Relaxed structures from a DFT study of Si2H6 adsorbed on bare Ru(0001)

They can include metastable forms and reference structures, such as a clean host or a free molecule. Learned potentials proposed many of the starting structures, and made any amorphous part.

A slab (H6Ru64Si2), relaxed in r2SCAN+rVV10 with the first 32 atoms held:
72
Lattice="10.788 0 0 -5.394 9.3427 0 0 0 27" pbc="T T F"
Ru 0 1.557 5
Ru 2.697 1.557 5
Ru 5.394 1.557 5
Ru 8.091 1.557 5
Ru -1.349 3.893 5
Ru 1.349 3.893 5
Ru 4.045 3.893 5
Ru 6.743 3.893 5
Ru -2.697 6.229 5
Ru 0 6.229 5
Ru 2.697 6.229 5
Ru 5.394 6.229 5
Ru -4.045 8.564 5
Ru -1.349 8.564 5
Ru 1.349 8.564 5
Ru 4.045 8.564 5
Ru 1.349 0.779 7.126
Ru 4.045 0.779 7.126
Ru 6.743 0.779 7.126
Ru 9.44 0.779 7.126
Ru 0 3.114 7.126
Ru 2.697 3.114 7.126
Ru 5.394 3.114 7.126
Ru 8.091 3.114 7.126
Ru -1.349 5.45 7.126
Ru 1.349 5.45 7.126
Ru 4.045 5.45 7.126
Ru 6.743 5.45 7.126
Ru -2.697 7.786 7.126
Ru 0 7.786 7.126
Ru 2.697 7.786 7.126
Ru 5.394 7.786 7.126
Ru 2.707 1.545 9.242
Ru 5.398 1.551 9.25
Ru 8.095 1.55 9.23
Ru 4.049 3.898 9.222
Ru 6.753 3.9 9.238
Ru 0.005 6.228 9.244
Ru 2.713 6.215 9.222
Ru 5.396 6.223 9.238
Ru 1.356 8.555 9.248
Ru 4.064 8.56 9.236
Ru 0.007 1.557 9.258
Ru -1.337 3.886 9.257
Ru 1.358 3.888 9.251
Ru -2.687 6.224 9.258
Ru -4.038 8.561 9.258
Ru -1.345 8.555 9.256
Ru 1.333 0.746 11.294
Ru 4.052 0.724 11.287
Ru 6.723 0.76 11.285
Ru 9.456 0.797 11.286
Ru -0.02 3.098 11.297
Ru 8.115 3.116 11.285
Ru -1.376 5.443 11.292
Ru 6.76 5.466 11.291
Ru -2.697 7.778 11.288
Ru -0.036 7.81 11.288
Ru 5.415 7.788 11.293
Ru 2.633 3.038 11.373
Ru 5.484 3.064 11.373
Ru 1.262 5.421 11.374
Ru 4.091 5.473 11.42
Ru 2.708 7.886 11.379
H 5.756 2.752 12.975
H 2.519 2.871 13.037
H 1.055 5.426 13.039
H 2.553 8.269 12.981
Si 4.107 3.818 13.076
Si 2.67 6.315 13.079
H 4.127 3.762 14.558
H 2.635 6.361 14.561

A slab (H6Ru64Si2), relaxed in r2SCAN+rVV10 with the first 32 atoms held:
72
Lattice="10.788 0 0 -5.394 9.3427 0 0 0 27" pbc="T T F"
Ru 0 1.557 5
Ru 2.697 1.557 5
Ru 5.394 1.557 5
Ru 8.091 1.557 5
Ru -1.349 3.893 5
Ru 1.349 3.893 5
Ru 4.045 3.893 5
Ru 6.743 3.893 5
Ru -2.697 6.229 5
Ru 0 6.229 5
Ru 2.697 6.229 5
Ru 5.394 6.229 5
Ru -4.045 8.564 5
Ru -1.349 8.564 5
Ru 1.349 8.564 5
Ru 4.045 8.564 5
Ru 1.349 0.779 7.126
Ru 4.045 0.779 7.126
Ru 6.743 0.779 7.126
Ru 9.44 0.779 7.126
Ru 0 3.114 7.126
Ru 2.697 3.114 7.126
Ru 5.394 3.114 7.126
Ru 8.091 3.114 7.126
Ru -1.349 5.45 7.126
Ru 1.349 5.45 7.126
Ru 4.045 5.45 7.126
Ru 6.743 5.45 7.126
Ru -2.697 7.786 7.126
Ru 0 7.786 7.126
Ru 2.697 7.786 7.126
Ru 5.394 7.786 7.126
Ru 0.005 1.551 9.23
Ru 5.408 1.552 9.235
Ru -1.336 3.897 9.231
Ru 1.356 3.886 9.245
Ru 4.053 3.888 9.223
Ru 6.734 3.898 9.234
Ru -2.699 6.222 9.245
Ru 2.704 6.232 9.242
Ru 5.411 6.213 9.228
Ru -4.029 8.559 9.236
Ru -1.339 8.557 9.25
Ru 8.098 1.544 9.256
Ru 2.7 1.554 9.256
Ru 0.01 6.225 9.254
Ru 1.354 8.554 9.256
Ru 4.051 8.557 9.252
Ru 6.742 0.749 11.291
Ru 1.367 0.791 11.284
Ru 4.038 0.774 11.288
Ru 9.433 0.766 11.283
Ru 5.327 3.044 11.331
Ru 0.026 3.122 11.284
Ru 2.699 3.088 11.288
Ru 1.318 5.445 11.283
Ru -1.293 5.452 11.305
Ru -2.669 7.829 11.313
Ru 0.015 7.783 11.286
Ru 2.663 7.813 11.292
Ru 8.177 3.069 11.355
Ru 3.962 5.409 11.373
Ru 5.4 7.879 11.378
Ru 6.775 5.452 11.51
H -2.671 6.217 12.399
H 8.413 2.912 13.007
H 3.664 5.414 13.02
H 5.299 8.187 13.012
Si 6.731 3.671 13.089
Si 5.291 6.301 13.099
H 6.737 3.631 14.577
H 5.247 6.336 14.581

A slab (H6Ru64Si2), relaxed in r2SCAN+rVV10 with the first 32 atoms held:
72
Lattice="10.788 0 0 -5.394 9.3427 0 0 0 27" pbc="T T F"
Ru 0 1.56 5
Ru 2.7 1.56 5
Ru 5.39 1.56 5
Ru 8.09 1.56 5
Ru -1.35 3.89 5
Ru 1.35 3.89 5
Ru 4.04 3.89 5
Ru 6.74 3.89 5
Ru -2.7 6.23 5
Ru 0 6.23 5
Ru 2.7 6.23 5
Ru 5.39 6.23 5
Ru -4.04 8.56 5
Ru -1.35 8.56 5
Ru 1.35 8.56 5
Ru 4.04 8.56 5
Ru 1.35 0.78 7.13
Ru 4.04 0.78 7.13
Ru 6.74 0.78 7.13
Ru 9.44 0.78 7.13
Ru 0 3.11 7.13
Ru 2.7 3.11 7.13
Ru 5.39 3.11 7.13
Ru 8.09 3.11 7.13
Ru -1.35 5.45 7.13
Ru 1.35 5.45 7.13
Ru 4.04 5.45 7.13
Ru 6.74 5.45 7.13
Ru -2.7 7.79 7.13
Ru 0 7.79 7.13
Ru 2.7 7.79 7.13
Ru 5.39 7.79 7.13
Ru 0.008 1.541 9.218
Ru 8.1 1.557 9.236
Ru -1.352 3.881 9.232
Ru 1.353 3.887 9.239
Ru 4.04 3.895 9.247
Ru -2.698 6.223 9.231
Ru -0.001 6.229 9.247
Ru 2.709 6.238 9.233
Ru 5.398 6.223 9.249
Ru -4.053 8.56 9.23
Ru 1.361 8.569 9.221
Ru 5.398 1.546 9.253
Ru 2.701 1.553 9.256
Ru 6.758 3.895 9.259
Ru -1.332 8.554 9.253
Ru 4.051 8.557 9.26
Ru 1.343 0.795 11.278
Ru 4.04 0.832 11.311
Ru 6.769 0.812 11.308
Ru 9.441 0.777 11.28
Ru 0.013 3.069 11.312
Ru 2.717 3.089 11.3
Ru 5.374 3.124 11.293
Ru 8.052 3.068 11.318
Ru 6.686 5.417 11.312
Ru 4.074 5.452 11.284
Ru 2.712 7.801 11.288
Ru 5.367 7.787 11.286
Ru 1.409 5.469 11.373
Ru -2.757 7.818 11.364
Ru 0.006 7.827 11.385
Ru -1.345 5.435 11.49
H 8.074 4.661 12.379
H 0.105 9.305 12.404
H -2.968 7.904 13.043
Si 0.125 4.503 13.13
H 1.585 5.524 13.062
Si -1.365 7.098 13.138
H 0.119 4.5 14.617
H -1.335 7.172 14.622

A slab (H6Ru64Si2), relaxed in rev-vdW-DF2 with the first 32 atoms held:
72
Lattice="10.8452 0 0 -5.4226 9.3922 0 0 0 27.1431" pbc="T T F"
Ru 0 1.565 5.026
Ru 2.711 1.565 5.026
Ru 5.423 1.565 5.026
Ru 8.134 1.565 5.026
Ru -1.356 3.914 5.026
Ru 1.356 3.914 5.026
Ru 4.066 3.914 5.026
Ru 6.779 3.914 5.026
Ru -2.711 6.262 5.026
Ru 0 6.262 5.026
Ru 2.711 6.262 5.026
Ru 5.423 6.262 5.026
Ru -4.066 8.609 5.026
Ru -1.356 8.609 5.026
Ru 1.356 8.609 5.026
Ru 4.066 8.609 5.026
Ru 1.356 0.783 7.164
Ru 4.066 0.783 7.164
Ru 6.779 0.783 7.164
Ru 9.49 0.783 7.164
Ru 0 3.131 7.164
Ru 2.711 3.131 7.164
Ru 5.423 3.131 7.164
Ru 8.134 3.131 7.164
Ru -1.356 5.479 7.164
Ru 1.356 5.479 7.164
Ru 4.066 5.479 7.164
Ru 6.779 5.479 7.164
Ru -2.711 7.827 7.164
Ru 0 7.827 7.164
Ru 2.711 7.827 7.164
Ru 5.423 7.827 7.164
Ru 0.012 1.563 9.296
Ru 2.716 1.558 9.301
Ru 5.43 1.563 9.291
Ru 8.139 1.559 9.305
Ru -1.345 3.894 9.285
Ru 1.361 3.914 9.29
Ru 4.069 3.896 9.286
Ru 6.786 3.913 9.278
Ru -2.708 6.259 9.296
Ru 0.017 6.271 9.28
Ru 2.713 6.267 9.276
Ru 5.436 6.261 9.297
Ru -4.059 8.61 9.3
Ru -1.349 8.602 9.29
Ru 1.359 8.601 9.274
Ru 4.077 8.603 9.29
Ru 1.347 0.785 11.347
Ru 2.709 3.09 11.35
Ru 5.442 3.103 11.343
Ru 8.118 3.11 11.346
Ru 6.786 5.491 11.345
Ru 4.076 0.822 11.371
Ru 6.773 0.786 11.366
Ru 9.514 0.803 11.368
Ru 0.011 3.099 11.352
Ru -1.427 5.415 11.415
Ru 4.146 5.424 11.411
Ru -2.756 7.83 11.371
Ru 5.463 7.836 11.351
Ru 2.732 7.893 11.437
Ru 1.367 5.428 11.46
Ru -0.009 7.873 11.451
H -1.294 8.648 12.461
H 2.741 9.379 12.492
H -1.722 5.314 13.07
H 4.422 5.26 13.063
Si -0.066 6.207 13.157
Si 2.821 6.255 13.15
H 2.86 6.303 14.646
H -0.132 6.269 14.651

A slab (H6Ru64Si2), relaxed in vdW-DF2 with the first 32 atoms held:
72
Lattice="11.1785 0 0 -5.5893 9.6809 0 0 0 27.9774" pbc="T T F"
Ru 0 1.613 5.181
Ru 2.795 1.613 5.181
Ru 5.589 1.613 5.181
Ru 8.384 1.613 5.181
Ru -1.398 4.034 5.181
Ru 1.398 4.034 5.181
Ru 4.191 4.034 5.181
Ru 6.987 4.034 5.181
Ru -2.795 6.455 5.181
Ru 0 6.455 5.181
Ru 2.795 6.455 5.181
Ru 5.589 6.455 5.181
Ru -4.191 8.874 5.181
Ru -1.398 8.874 5.181
Ru 1.398 8.874 5.181
Ru 4.191 8.874 5.181
Ru 1.398 0.807 7.384
Ru 4.191 0.807 7.384
Ru 6.987 0.807 7.384
Ru 9.782 0.807 7.384
Ru 0 3.227 7.384
Ru 2.795 3.227 7.384
Ru 5.589 3.227 7.384
Ru 8.384 3.227 7.384
Ru -1.398 5.647 7.384
Ru 1.398 5.647 7.384
Ru 4.191 5.647 7.384
Ru 6.987 5.647 7.384
Ru -2.795 8.068 7.384
Ru 0 8.068 7.384
Ru 2.795 8.068 7.384
Ru 5.589 8.068 7.384
Ru 0.014 1.612 9.578
Ru 2.799 1.606 9.585
Ru 5.596 1.611 9.574
Ru 8.389 1.607 9.59
Ru -1.387 4.014 9.571
Ru 1.402 4.043 9.577
Ru 4.193 4.016 9.572
Ru 6.994 4.033 9.56
Ru -2.789 6.45 9.582
Ru 0.021 6.463 9.567
Ru 2.794 6.458 9.562
Ru 5.601 6.452 9.583
Ru -4.185 8.874 9.581
Ru -1.389 8.868 9.57
Ru 1.399 8.861 9.557
Ru 4.2 8.867 9.575
Ru 1.382 0.812 11.688
Ru 6.976 0.801 11.712
Ru 9.811 0.83 11.715
Ru 4.209 0.858 11.718
Ru 0.017 3.193 11.694
Ru 2.788 3.183 11.692
Ru 5.611 3.195 11.684
Ru 8.362 3.208 11.688
Ru 6.998 5.665 11.683
Ru -2.85 8.069 11.712
Ru 5.64 8.078 11.69
Ru -1.478 5.575 11.774
Ru 4.28 5.587 11.769
Ru -0.016 8.12 11.821
Ru 2.82 8.141 11.802
Ru 1.412 5.596 11.859
H -1.344 8.936 12.787
H 2.831 9.678 12.829
H -1.64 5.531 13.49
H 4.447 5.508 13.481
Si -0.079 6.402 13.537
Si 2.925 6.457 13.53
H -0.106 6.51 15.02
H 2.929 6.542 15.015

A slab (H6Ru64Si2), relaxed in RPBE with the first 32 atoms held:
72
Lattice="10.939 0 0 -5.4695 9.4735 0 0 0 27.378" pbc="T T F"
Ru 0 1.579 5.07
Ru 2.735 1.579 5.07
Ru 5.47 1.579 5.07
Ru 8.204 1.579 5.07
Ru -1.368 3.947 5.07
Ru 1.368 3.947 5.07
Ru 4.102 3.947 5.07
Ru 6.837 3.947 5.07
Ru -2.735 6.316 5.07
Ru 0 6.316 5.07
Ru 2.735 6.316 5.07
Ru 5.469 6.316 5.07
Ru -4.102 8.684 5.07
Ru -1.368 8.684 5.07
Ru 1.368 8.684 5.07
Ru 4.102 8.684 5.07
Ru 1.368 0.79 7.226
Ru 4.102 0.79 7.226
Ru 6.837 0.79 7.226
Ru 9.572 0.79 7.226
Ru 0 3.158 7.226
Ru 2.735 3.158 7.226
Ru 5.469 3.158 7.226
Ru 8.204 3.158 7.226
Ru -1.368 5.526 7.226
Ru 1.368 5.526 7.226
Ru 4.102 5.526 7.226
Ru 6.837 5.526 7.226
Ru -2.735 7.895 7.226
Ru 0 7.895 7.226
Ru 2.735 7.895 7.226
Ru 5.47 7.895 7.226
Ru 0.013 1.576 9.377
Ru 2.739 1.571 9.382
Ru 5.477 1.577 9.371
Ru 8.21 1.573 9.385
Ru -1.357 3.928 9.366
Ru 1.372 3.948 9.371
Ru 4.104 3.931 9.367
Ru 6.844 3.946 9.358
Ru -2.73 6.313 9.378
Ru 0.017 6.325 9.357
Ru 2.737 6.321 9.353
Ru 5.482 6.315 9.379
Ru -4.093 8.685 9.382
Ru -1.361 8.677 9.369
Ru 1.371 8.675 9.354
Ru 4.113 8.677 9.371
Ru 1.359 0.793 11.44
Ru 0.01 3.125 11.445
Ru 2.732 3.116 11.443
Ru 5.487 3.13 11.436
Ru 8.189 3.138 11.439
Ru 6.845 5.54 11.437
Ru 5.512 7.903 11.445
Ru 4.111 0.827 11.465
Ru 6.834 0.791 11.46
Ru 9.594 0.809 11.462
Ru -1.44 5.46 11.52
Ru 4.181 5.472 11.516
Ru -2.778 7.899 11.466
Ru 2.756 7.966 11.54
Ru 1.377 5.476 11.561
Ru -0.012 7.944 11.555
H -1.292 8.726 12.553
H 2.766 9.456 12.581
H 4.421 5.322 13.179
H -1.699 5.364 13.184
Si -0.063 6.261 13.262
Si 2.835 6.31 13.254
H -0.13 6.328 14.759
H 2.878 6.365 14.753
